Relaxed structures from a DFT study of O on N's site in Si2N2O (Cmc21)

They can include metastable forms and reference structures, such as a clean host or a free molecule. Learned potentials proposed many of the starting structures, and made any amorphous part.

A periodic cell (N63O33Si64, charge -1), relaxed in r2SCAN:
160
Lattice="-4.4423 -8.2515 -9.7119 4.4423 8.2515 -9.7119 13.327 2.7505 0" pbc="T T T"
N 1.955 -0.676 -17.744
N 6.372 2.036 -17.72
N 11.346 2.071 -17.748
O 8.837 1.145 -17.189
O 13.33 3.892 -17.248
Si 1.578 0.831 -16.989
Si 10.412 0.836 -16.972
Si 11.747 3.589 -17.023
Si 7.27 0.768 -16.912
N 2.513 -2.068 -15.313
N 6.869 0.596 -15.252
N 1.958 0.685 -15.315
N 10.77 0.693 -15.293
N 2.496 3.424 -15.315
N 6.412 3.428 -15.318
N 11.384 3.438 -15.344
O 0.007 -1.16 -14.907
O 8.829 -1.317 -14.836
O 4.462 1.638 -14.752
O 8.893 4.357 -14.799
Si 1.567 -0.831 -14.575
Si 2.887 1.924 -14.551
Si 11.77 1.917 -14.591
Si 7.32 4.684 -14.565
Si 10.469 4.681 -14.582
Si 10.348 -0.829 -14.538
Si 6.052 1.913 -14.537
Si 7.278 -0.885 -14.258
O 8.018 -0.038 -12.981
N 6.268 -3.575 -12.907
N 2.477 -3.443 -12.898
N 1.895 -0.688 -12.889
N 10.764 -0.604 -12.859
N 2.523 2.063 -12.878
N 11.531 2.082 -12.904
N 6.457 2.154 -12.878
N 10.846 4.829 -12.908
N 6.93 4.871 -12.898
N 15.23 7.541 -12.887
O -0.027 -4.328 -12.376
Si 6.022 -1.926 -12.363
O 4.407 -1.596 -12.428
O 4.426 3.941 -12.387
O 8.895 6.673 -12.386
O 13.358 3.997 -12.35
Si 2.855 -1.928 -12.151
Si 1.546 -4.676 -12.133
Si -1.614 -4.618 -12.135
Si 1.584 0.834 -12.127
Si 10.521 0.952 -12.081
Si 7.636 1.195 -12.062
Si 2.862 3.578 -12.13
Si 6 3.64 -12.14
Si 11.796 3.607 -12.141
Si 10.466 6.332 -12.143
Si 7.319 6.368 -12.137
O 9.129 1.829 -11.94
N 6.434 -2.041 -10.61
N -1.942 -4.82 -10.458
N 1.944 -4.829 -10.458
N 6.942 -4.83 -10.48
N 2.501 -2.073 -10.47
N 1.98 0.687 -10.46
N 6.994 0.755 -10.508
N 2.504 3.441 -10.452
N 11.405 3.435 -10.467
N 6.377 3.475 -10.468
N 6.947 6.211 -10.464
N 10.835 6.179 -10.471
N 11.382 8.926 -10.463
N 15.257 8.928 -10.464
N 10.953 0.658 -10.443
O -0.001 -6.666 -9.957
O 4.46 -3.871 -9.98
O 8.909 -1.094 -9.982
O 4.457 1.608 -9.957
O 8.886 4.365 -9.954
O 13.323 7.089 -9.952
O 0.042 -1.115 -9.938
O 4.432 7.089 -9.929
Si 6.042 -3.529 -9.793
Si 7.32 -0.793 -9.811
Si -1.572 -6.327 -9.712
Si 1.574 -6.342 -9.688
Si 2.884 -3.58 -9.718
Si 1.611 -0.818 -9.704
Si 10.482 -0.816 -9.706
Si 2.888 1.935 -9.696
Si 6.028 1.947 -9.731
Si 11.799 1.935 -9.691
Si 7.319 4.699 -9.707
Si 10.464 4.669 -9.71
Si 6.004 7.436 -9.702
Si 11.75 7.418 -9.694
Si 14.89 7.425 -9.697
Si 16.179 10.172 -9.707
N 6.417 -3.406 -8.101
N 6.93 -0.659 -8.112
N 6.386 2.09 -8.052
N -1.934 -6.183 -8.033
N 2.512 -3.442 -8.039
N 1.973 -0.673 -8.03
N 10.825 -0.692 -8.025
N 2.506 2.084 -8.023
N 11.403 2.057 -8.028
N 6.935 4.832 -8.036
N 10.831 4.801 -8.039
N 11.378 7.545 -8.027
N 15.25 7.583 -8.024
O 4.455 -1.601 -7.552
O 0.01 -4.342 -7.511
O 8.888 1.158 -7.527
O 4.428 3.925 -7.539
O 13.335 3.896 -7.543
O 8.898 6.644 -7.532
Si -1.564 -4.675 -7.275
Si 1.585 -4.689 -7.275
Si 2.888 -1.927 -7.286
Si 6.035 -1.91 -7.332
Si 1.578 0.836 -7.279
Si 7.307 0.834 -7.317
Si 10.459 0.823 -7.282
Si 2.857 3.603 -7.259
Si 5.998 3.592 -7.29
Si 11.764 3.571 -7.279
Si 7.331 6.334 -7.275
Si 10.473 6.305 -7.238
N 2.521 -2.054 -5.611
N 6.393 -2.065 -5.647
N 1.929 0.702 -5.603
N 6.919 0.685 -5.638
N 10.832 0.66 -5.609
N 6.342 3.437 -5.613
N 11.387 3.387 -5.618
N 2.495 3.474 -5.583
N 10.82 6.129 -5.588
O 8.849 4.269 -5.153
O 0.019 -1.181 -5.111
O 8.874 -1.151 -5.125
O 4.414 1.593 -5.085
Si 1.582 -0.816 -4.857
Si 7.303 -0.82 -4.876
Si 10.445 -0.842 -4.857
Si 5.99 1.922 -4.864
Si 11.771 1.89 -4.859
Si 10.425 4.619 -4.887
Si 7.302 4.657 -4.86
Si 2.845 1.956 -4.845
N 6.942 -0.676 -3.197
N 1.95 -0.645 -3.183
N 11.421 2.003 -3.181
N 2.455 2.117 -3.177
N 6.364 2.065 -3.185
O 8.878 1.166 -2.676
O 13.295 3.909 -2.693
Si 7.305 0.832 -2.428
Si 10.445 0.809 -2.428
Si 1.542 0.86 -2.428
Si 11.726 3.538 -2.449
N 1.917 0.698 -0.752
